Relaxed surfaces of AgZnGaTe3 (Cm)

Miller indices refer to the conventional cell with roughly a = 14.4 Å, b = 4.3 Å, c = 6.2 Å, beta = 115.5°. A slab's termination, or an adsorbate's site, needn't be the most stable one. Unless it was free, the lattice is the bulk crystal's, which may come from another functional.

A (010) slab (5 Ag, 5 Ga, 15 Te and 5 Zn atoms), relaxed in r2SCAN:
30
Lattice="6.3029 0 0 0.0129 13.13 0 0 0 23.1056" pbc="T T F"
Te 1.327 6.523 6.783
Te 1.717 2.299 7.135
Te 1.69 10.755 7.058
Zn 0.328 4.352 7.803
Ga 0.415 8.675 7.779
Ag 0.432 13.095 7.769
Ag 2.838 6.578 9.132
Ga 3.092 2.174 9.338
Zn 2.997 10.992 9.32
Te 4.514 13.113 9.338
Te 4.61 4.372 9.412
Te 4.673 8.779 9.416
Ag 6.19 0.001 11.553
Te 1.544 2.275 11.553
Zn 6.171 4.404 11.553
Te 1.413 6.552 11.553
Ga 6.278 8.714 11.553
Te 1.544 10.84 11.553
Te 4.61 4.372 13.693
Te 4.673 8.779 13.69
Ga 3.092 2.174 13.768
Zn 2.997 10.992 13.786
Te 4.514 13.113 13.767
Ag 2.838 6.578 13.973
Zn 0.328 4.352 15.303
Ga 0.415 8.675 15.327
Ag 0.432 13.095 15.337
Te 1.717 2.299 15.971
Te 1.69 10.755 16.047
Te 1.327 6.523 16.323

A (112) slab (5 Ag, 5 Ga, 15 Te and 5 Zn atoms), relaxed in r2SCAN with the first 6 atoms held:
30
Lattice="7.5978 0 0 0.1153 10.7471 0 0 0 23.4062" pbc="T T F"
Te 2.553 6.179 11.612
Te 7.461 2.496 11.706
Ag 2.495 3.413 11.722
Zn 7.643 10.594 11.699
Ga 5.016 6.954 11.759
Te 5.136 9.651 11.795
Te 5.291 9.803 6.703
Te 2.258 6.203 7.105
Te 7.517 2.665 7.438
Ag 4.615 7.405 7.83
Ga 7.112 0.086 7.902
Zn 2.269 3.848 8.037
Ag 4.157 10.324 9.181
Zn 1.358 7.018 9.384
Te 3.828 2.43 9.479
Te 1.313 9.715 9.518
Ga 6.193 3.497 9.595
Te 6.363 6.162 9.601
Te 1.284 9.68 13.832
Zn 6.325 3.396 13.938
Te 6.303 6.057 13.878
Te 3.813 2.407 13.956
Ga 3.753 10.437 14.014
Ag 1.448 6.887 14.084
Ga 2.157 3.628 15.541
Zn 4.605 7.139 15.502
Ag 7.064 0.156 15.567
Te 7.457 2.775 16.236
Te 4.827 9.623 16.222
Te 2.544 5.963 16.484

A (51-2) slab (5 Ag, 5 Ga, 15 Te and 5 Zn atoms), relaxed in r2SCAN with the first 6 atoms held:
30
Lattice="7.6032 0 0 -0.1259 10.747 0 0 0 23.3655" pbc="T T F"
Te 1.127 6.309 11.609
Te 3.87 2.618 11.687
Ag 1.242 3.543 11.687
Zn 6.251 7.142 11.672
Ga 3.7 10.667 11.749
Te 6.179 9.79 11.757
Te 6.1 10.024 6.6
Te 3.741 2.751 7.337
Te 1.394 6.346 7.306
Zn 4.223 0.157 7.808
Ag 6.585 7.669 7.811
Ga 1.543 3.878 8.097
Ag 7.092 10.389 9.133
Te 7.461 2.552 9.436
Zn 5.068 3.637 9.449
Te 2.4 9.87 9.529
Te 4.962 6.273 9.566
Ga 2.487 7.183 9.556
Te 5.011 6.162 13.839
Te 7.543 2.533 13.921
Te 2.385 9.863 13.851
Ga 5.079 3.456 13.961
Zn 7.461 10.6 13.958
Ag 2.257 7.068 14.052
Zn 1.557 3.775 15.493
Ga 6.733 7.225 15.486
Ag 4.323 0.232 15.565
Te 3.888 2.881 16.184
Te 6.501 9.661 16.23
Te 1.193 6.126 16.469

A (100) slab (2 Ag, 2 Ga, 6 Te and 2 Zn atoms), relaxed in r2SCAN with the first 4 atoms held:
12
Lattice="4.3528 0 0 0 6.3029 0 0 0 25.366" pbc="T T F"
Te 0 1.619 11.523
Zn 2.176 3.13 11.601
Ag 0 0.008 13.797
Te 2.176 4.599 13.765
Te 0 1.244 7.036
Ag 2.176 2.683 7.816
Ga 0 0.118 9.31
Te 2.176 4.81 9.541
Te 0 1.691 16.016
Ga 2.176 3.247 15.952
Zn 0 5.922 17.508
Te 2.176 4.686 18.206
